Relaxed structures from a DFT study of self-trapped holes (a peroxide at charge +2) in amorphous InGaZnO4 of low density (5.24 g/cm³)

They can include metastable forms and reference structures, such as a clean host or a free molecule. Learned potentials proposed many of the starting structures, and made any amorphous part.

A periodic cell (24 Ga, 24 In, 96 O and 24 Zn atoms), relaxed in HSE06:
168
Lattice="13.4327 0 0 0 13.4327 0 0 0 13.4327" pbc="T T T"
O 2.867 0.07 0.169
O 5.714 4.953 0.214
O 1.896 2.754 0.259
Zn 6.381 3.157 0.347
O 10.93 4.388 0.256
Ga 3.498 1.827 0.43
In 7.164 6.234 0.51
Zn 7.205 12.096 0.523
O 9.774 8.184 0.738
O 0.224 5.162 0.801
O 13.186 10.431 0.795
In 10.137 6.206 1.003
Ga 8.396 9.236 1.213
In 1.678 9.722 1.17
O 7.045 8.011 1.531
In 4.175 12.486 1.485
Ga 1.198 3.843 1.619
In 13.185 7 1.716
Ga 5.291 8.663 1.697
O 3.47 10.476 1.743
Zn 3.128 6.422 1.772
O 4.351 1.193 1.916
O 8.463 5.447 1.918
O 6.93 2.636 2.145
Zn 11.624 3.849 2.082
O 6.419 12.851 2.171
O 1.544 7.849 2.317
O 13.28 2.947 2.529
O 2.526 4.725 2.463
O 8.533 10.469 2.548
Ga 12.605 10.331 2.575
Ga 5.995 1.222 2.732
O 11.512 5.988 2.669
O 4.47 7.432 2.765
O 10.162 3.072 3.009
O 12.297 8.516 3.03
O 5.606 9.98 3.012
O 0.942 10.538 3.203
In 8.192 3.891 3.258
O 11.386 11.321 3.454
Ga 3.934 10.514 3.638
In 6.96 11.415 3.615
O 3.525 12.337 3.614
Ga 11.197 7.305 3.991
O 9.502 8.022 4.066
Zn 1.358 8.749 4.09
Zn 1.536 12.197 4.113
O 0.223 0.23 4.173
Ga 0.142 2.098 4.176
In 9.792 10.171 4.241
Zn 2.466 4.648 4.357
O 5.867 1.061 4.518
Zn 7.909 7.037 4.46
Ga 10.326 2.178 4.577
O 1.727 2.84 4.647
O 7.33 5.246 4.569
Zn 11.99 12.752 4.652
O 3.37 9.236 4.805
In 4.702 7.551 4.896
O 8.534 2.594 4.97
O 10.379 0.402 5.111
O 4.175 5.558 5.229
O 8.354 11.411 5.152
O 12.04 2.579 5.273
O 5.662 11.787 5.308
Zn 4.36 13.271 5.264
O 1.445 5.777 5.56
Ga 7.062 1.811 5.698
O 11.63 6.899 5.717
O 6.62 7.873 5.669
Zn 5.985 4.89 5.924
O 0.82 8.751 5.897
O 10.794 9.83 6.009
O 2.117 11.624 5.951
Zn 2.093 2.351 6.429
Ga 7.12 12.01 6.397
O 12.516 12.189 6.503
O 6.018 2.987 6.611
In 0.142 6.95 6.567
O 7.722 0.361 6.654
O 3.593 0.924 6.681
Ga 9.569 0.34 6.761
Zn 10.676 8.109 6.943
In 2.422 9.682 6.863
In 2.966 5.665 7.043
In 0.946 12.844 7.043
O 0.592 1.421 7.17
Ga 11.23 11.12 7.188
O 3.431 7.705 7.306
In 12.165 2.268 7.385
O 3.197 3.646 7.395
Ga 4.53 2.379 7.464
O 9.987 1.95 7.638
O 5.861 5.779 7.648
In 7.203 7.438 7.766
O 10.087 12.417 7.873
O 9.114 8.491 8.042
O 6.994 11.492 8.076
O 12.335 7.598 8.309
O 1.191 5.915 8.376
O 3.749 10.309 8.424
O 12.182 3.877 8.704
O 1.121 9.737 8.747
O 11.392 10.143 8.767
Zn 5.649 10.466 8.905
O 1.597 12.732 9.026
Zn 3.159 0.39 9.143
Zn 6.684 4.756 9.087
O 8.181 5.997 9.056
O 6.118 8.582 9.075
O 4.518 1.654 9.155
Ga 9.02 2.191 9.22
In 4.143 8.114 9.227
Ga 12.905 9.17 9.233
In 12.666 5.79 9.331
O 12.08 1.271 9.35
O 7.382 2.88 9.367
Ga 9.746 9.463 9.483
Zn 7.866 12.192 9.575
Zn 10.779 13.008 9.682
O 8.946 0.4 9.959
Zn 0.106 0.175 10.089
In 2.43 10.773 10.056
Zn 2.028 5.633 10.17
Ga 11.794 2.897 10.261
O 9.163 10.983 10.377
O 5.512 4.455 10.627
In 9.331 6.389 10.616
In 5.69 2.448 10.669
O 3.523 6.784 10.694
O 6.236 11.233 10.693
O 10.014 2.773 10.763
O 11.159 5.409 10.783
O 3.645 12.678 10.804
O 9.939 8.308 10.888
O 12.158 12.525 10.893
O 3.814 9.408 10.998
O 0.355 6.196 11.079
O 12.793 9.225 11.068
O 1.463 1.113 11.214
O 2.507 4.042 11.162
O 6.397 0.643 11.36
Ga 5.345 12.618 11.494
O 13.01 3.275 11.611
O 1.332 11.505 11.771
In 8.417 1.002 11.892
Ga 1.364 2.838 11.854
Zn 0.33 7.872 12.026
Ga 2.225 13.064 11.991
In 4.203 4.906 12.151
Zn 5.678 10.009 12.154
In 12.707 11.042 12.194
Ga 9.19 11.072 12.224
Ga 3.445 7.97 12.292
Zn 9.441 3.911 12.458
In 12.503 5.178 12.465
O 8.752 5.842 12.56
Zn 10.897 8.607 12.58
O 4.692 2.619 12.733
O 7.978 2.738 12.753
O 10.789 10.528 12.825
O 1.815 8.667 12.862
O 8.715 12.736 12.923
O 7.776 10.253 13.191
O 5.353 11.918 13.216
O 3.304 6.378 13.297
O 12.195 7.235 13.282
O 4.958 8.664 13.306

A periodic cell (24 Ga, 24 In, 96 O and 24 Zn atoms), relaxed in r2SCAN:
168
Lattice="13.4327 0 0 0 13.4327 0 0 0 13.4327" pbc="T T T"
In 6.51 6.851 0.024
O 5.483 5.082 0.145
O 4.644 8.003 0.159
O 2.883 0.01 0.264
Zn 6.473 3.432 0.313
O 10.753 4.418 0.447
Zn 7.441 12.259 0.414
Ga 3.581 1.74 0.503
O 1.964 2.739 0.484
O 9.667 8.13 0.626
O 13.189 10.353 0.711
O 0.288 5.218 0.791
Ga 8.344 9.286 1.098
In 1.696 9.709 1.069
In 9.689 6.137 1.155
O 3.594 10.306 1.306
O 6.824 8.352 1.497
In 4.212 12.332 1.516
Ga 1.213 3.936 1.732
In 13.138 7.085 1.663
Ga 5.024 9.008 1.753
O 4.557 1.077 1.903
O 6.922 2.938 2.15
O 7.119 13.208 2.108
Zn 11.58 3.981 2.228
Zn 3.098 6.667 2.422
O 1.516 7.914 2.402
O 8.687 10.486 2.447
Ga 12.638 10.39 2.502
Ga 6.229 1.34 2.615
O 8.316 5.912 2.623
O 11.46 6.054 2.608
O 13.259 3.106 2.652
O 2.438 4.934 2.653
O 12.196 8.605 2.944
O 5.538 10.561 2.865
O 4.506 7.723 3.036
O 10.115 3.177 3.122
O 0.986 10.646 3.083
O 11.462 11.426 3.397
In 7.219 11.649 3.415
In 8.15 4.01 3.477
O 3.503 12.458 3.584
Ga 11.166 7.338 3.914
Zn 1.519 9.016 4.075
Zn 1.541 12.277 4.068
O 0.235 0.307 4.19
In 9.885 10.234 4.16
Ga 0.13 2.167 4.256
Zn 7.839 6.933 4.327
Ga 4.357 10.941 4.277
O 5.957 1.149 4.427
O 9.52 8.082 4.363
Ga 10.319 2.192 4.631
Zn 2.37 4.7 4.573
O 1.768 2.851 4.68
Zn 12.045 12.784 4.681
O 3.466 9.503 4.861
Zn 4.343 0.209 5.044
O 7.359 5.172 5.004
O 10.391 0.382 5.08
O 8.541 2.558 5.073
O 8.363 11.42 5.098
In 4.684 7.705 5.202
O 12.02 2.641 5.341
O 4.103 5.613 5.276
O 5.609 11.918 5.271
O 11.619 6.925 5.645
O 6.702 7.864 5.718
Ga 7.061 1.792 5.767
O 0.967 8.697 5.832
O 10.871 9.906 5.938
O 2.072 11.684 5.887
Zn 5.849 4.818 6.037
O 1.391 5.477 6.098
Zn 10.262 8.13 6.447
Ga 7.116 11.937 6.361
Zn 2.064 2.444 6.512
In 0.093 6.977 6.48
O 12.557 12.246 6.538
O 3.518 0.875 6.623
O 7.715 0.282 6.668
Ga 9.588 0.251 6.726
O 5.954 2.913 6.692
In 2.501 9.806 6.865
O 3.754 8.056 7.148
In 1.003 12.943 7.067
O 0.548 1.518 7.181
In 3.231 5.602 7.233
Ga 11.332 11.095 7.201
In 12.144 2.399 7.471
O 10.017 1.858 7.628
Ga 4.499 2.211 7.575
O 3.236 3.536 7.569
O 5.53 5.784 7.793
In 7.112 7.407 7.787
O 9.081 8.377 7.925
O 10.102 12.331 7.863
O 7.023 11.225 7.969
O 12.632 7.396 8.366
O 3.734 11.08 8.36
O 1.175 9.82 8.558
O 11.477 10 8.708
Zn 5.476 10.406 8.798
Zn 3.613 13.077 8.783
O 11.986 4.002 8.905
O 2.367 6.478 8.87
O 4.697 1.191 9.071
Zn 6.611 4.614 9.066
O 7.997 5.966 9.137
O 5.962 8.552 9.121
Ga 13.053 9.07 9.108
O 1.62 12.752 9.066
Ga 9.014 2.04 9.176
O 7.399 2.765 9.34
In 4.094 7.628 9.298
O 12.151 1.313 9.385
Ga 9.889 9.213 9.362
Zn 7.92 12.014 9.447
In 11.782 6.008 9.641
Zn 10.867 13.077 9.598
O 8.951 0.213 9.872
In 2.345 10.781 10.033
Zn 0.197 0.205 10.09
O 8.973 10.521 10.341
Ga 11.755 2.845 10.391
O 5.283 4.091 10.362
Zn 1.834 5.578 10.414
In 5.731 2.13 10.633
O 10.353 7.864 10.578
O 6.29 11.152 10.557
O 3.518 9.166 10.714
O 9.973 2.496 10.796
O 12.22 12.444 10.755
O 13.124 9.21 10.922
O 3.73 12.542 10.926
O 0.006 6.042 10.982
In 8.711 6.515 10.98
O 10.613 5.2 11.18
O 3.646 6.52 11.265
Zn 6.937 9.529 11.252
O 6.519 0.419 11.416
O 2.267 4.026 11.421
O 1.338 1.037 11.471
Ga 5.429 12.371 11.626
O 7.183 7.774 11.7
In 8.531 1.017 11.833
O 12.857 3.18 11.848
Zn 0.306 7.73 11.939
O 1.429 11.417 11.874
In 4.197 4.602 12.021
Ga 2.312 13.024 12.039
Ga 1.22 2.735 12.133
In 12.802 10.968 12.075
Ga 9.367 11.09 12.102
Ga 3.442 8.091 12.233
Zn 9.4 3.953 12.414
Zn 10.851 8.423 12.512
In 12.324 5.121 12.627
O 10.905 10.33 12.57
O 4.71 2.542 12.725
O 7.912 2.76 12.653
O 9.046 12.76 12.816
O 8.371 5.675 12.914
O 1.786 8.231 13.01
O 7.93 10.365 13.062
O 12.236 7.25 13.205
O 5.575 12.028 13.408

A periodic cell (24 Ga, 24 In, 96 O and 24 Zn atoms, charge +1, net moment 1 μB), relaxed in HSE06:
168
Lattice="13.4327 0 0 0 13.4327 0 0 0 13.4327" pbc="T T T"
O 2.834 0.064 0.19
O 1.9 2.755 0.234
O 5.704 4.945 0.239
Zn 6.367 3.146 0.273
O 10.9 4.402 0.272
Ga 3.491 1.817 0.421
In 7.12 6.26 0.544
Zn 7.19 12.073 0.508
O 0.185 5.134 0.827
O 9.769 8.174 0.754
O 13.19 10.411 0.796
In 10.102 6.201 1.038
Ga 8.398 9.239 1.224
In 1.685 9.707 1.167
In 4.165 12.47 1.475
Ga 1.214 3.83 1.608
O 7.05 8.013 1.611
In 13.181 6.997 1.718
Ga 5.275 8.672 1.717
O 3.493 10.44 1.737
Zn 3.132 6.425 1.757
O 4.354 1.184 1.897
Zn 11.682 3.851 2.047
O 6.939 2.593 2.066
O 8.403 5.53 2.063
O 6.41 12.828 2.157
O 1.545 7.837 2.312
O 2.539 4.721 2.442
O 13.305 2.921 2.516
Ga 12.616 10.336 2.575
O 8.543 10.47 2.561
Ga 5.999 1.194 2.693
O 11.499 5.985 2.676
O 4.47 7.416 2.779
O 10.228 2.998 2.959
O 5.606 9.969 3.048
In 8.281 3.755 3.084
O 12.32 8.516 3.05
O 0.954 10.538 3.195
O 11.403 11.333 3.457
Ga 3.929 10.518 3.639
In 6.966 11.412 3.616
O 3.522 12.337 3.596
Ga 11.215 7.308 3.997
O 9.521 8.033 4.041
Zn 1.327 8.746 4.087
Zn 1.537 12.197 4.116
O 0.232 0.234 4.192
Ga 0.153 2.096 4.17
In 9.81 10.197 4.244
Zn 2.443 4.652 4.333
Zn 7.896 7.134 4.335
O 5.917 1.095 4.482
Ga 10.364 2.2 4.59
O 1.727 2.855 4.634
O 7.333 5.145 4.606
Zn 11.996 12.765 4.659
O 3.343 9.25 4.806
O 8.555 2.712 4.942
In 4.625 7.562 4.93
O 10.377 0.427 5.111
O 4.172 5.538 5.223
O 8.358 11.413 5.161
Zn 4.382 13.3 5.218
O 12.061 2.601 5.283
O 5.673 11.821 5.294
O 1.434 5.8 5.529
O 6.611 7.74 5.593
Ga 7.095 1.85 5.667
O 11.613 6.891 5.726
O 0.802 8.748 5.901
Zn 5.848 4.858 6.013
O 10.808 9.836 6.009
O 2.103 11.621 5.953
Zn 2.105 2.356 6.406
Ga 7.127 12.056 6.387
O 12.515 12.219 6.517
O 7.751 0.404 6.616
O 3.599 0.957 6.589
O 6.025 2.979 6.613
In 0.122 6.949 6.57
Ga 9.593 0.348 6.774
In 2.397 9.688 6.86
In 2.906 5.655 7.039
Zn 10.687 8.123 6.955
In 0.962 12.865 7.044
O 0.616 1.442 7.192
O 3.468 7.683 7.238
Ga 11.242 11.128 7.191
Ga 4.523 2.343 7.446
In 12.184 2.275 7.399
O 3.222 3.654 7.376
O 9.998 1.968 7.635
O 5.924 5.784 7.678
In 7.246 7.432 7.782
O 10.083 12.414 7.875
O 9.116 8.508 8.04
O 6.962 11.56 8.07
O 12.317 7.599 8.319
O 1.168 5.926 8.364
O 3.74 10.264 8.426
O 12.185 3.878 8.729
O 1.127 9.715 8.762
O 11.395 10.146 8.77
Zn 5.645 10.489 8.882
O 6.119 8.603 9.016
O 1.579 12.721 9.038
O 4.479 1.65 9.148
Zn 6.723 4.762 9.133
O 8.204 6.013 9.105
Ga 9.03 2.192 9.221
In 4.15 8.119 9.191
Ga 12.903 9.168 9.245
Zn 3.054 0.476 9.305
In 12.635 5.796 9.347
O 12.083 1.26 9.352
O 7.386 2.876 9.361
Ga 9.749 9.474 9.492
Zn 7.852 12.195 9.587
Zn 10.76 12.979 9.7
O 8.943 0.406 9.957
Zn 0.088 0.145 10.093
In 2.435 10.767 10.063
Zn 2.017 5.647 10.166
Ga 11.805 2.874 10.272
O 9.174 11.002 10.377
In 5.682 2.44 10.638
O 5.532 4.451 10.65
In 9.318 6.417 10.685
O 3.514 6.803 10.659
O 6.236 11.233 10.682
O 10.021 2.776 10.762
O 11.137 5.424 10.821
O 3.631 12.662 10.831
O 9.918 8.338 10.916
O 12.139 12.53 10.923
O 3.849 9.417 11.013
O 2.507 4.043 11.133
O 0.345 6.191 11.079
O 12.781 9.219 11.077
O 1.516 1.111 11.164
O 6.386 0.647 11.362
Ga 5.344 12.613 11.488
O 13.01 3.265 11.627
Ga 1.37 2.838 11.831
O 1.315 11.495 11.772
In 8.412 0.995 11.892
Zn 0.336 7.873 12.029
Ga 2.206 13.047 12.014
Zn 5.629 9.997 12.134
In 4.195 4.889 12.151
In 12.695 11.035 12.207
Ga 9.186 11.063 12.229
Ga 3.457 7.961 12.28
Zn 9.457 3.909 12.426
In 12.494 5.18 12.475
O 8.723 5.841 12.629
Zn 10.907 8.609 12.604
O 4.672 2.614 12.709
O 7.999 2.738 12.753
O 1.832 8.668 12.849
O 10.781 10.526 12.849
O 8.698 12.726 12.917
O 7.776 10.239 13.2
O 5.335 11.9 13.206
O 3.292 6.365 13.276
O 12.208 7.238 13.287
O 4.992 8.615 13.314
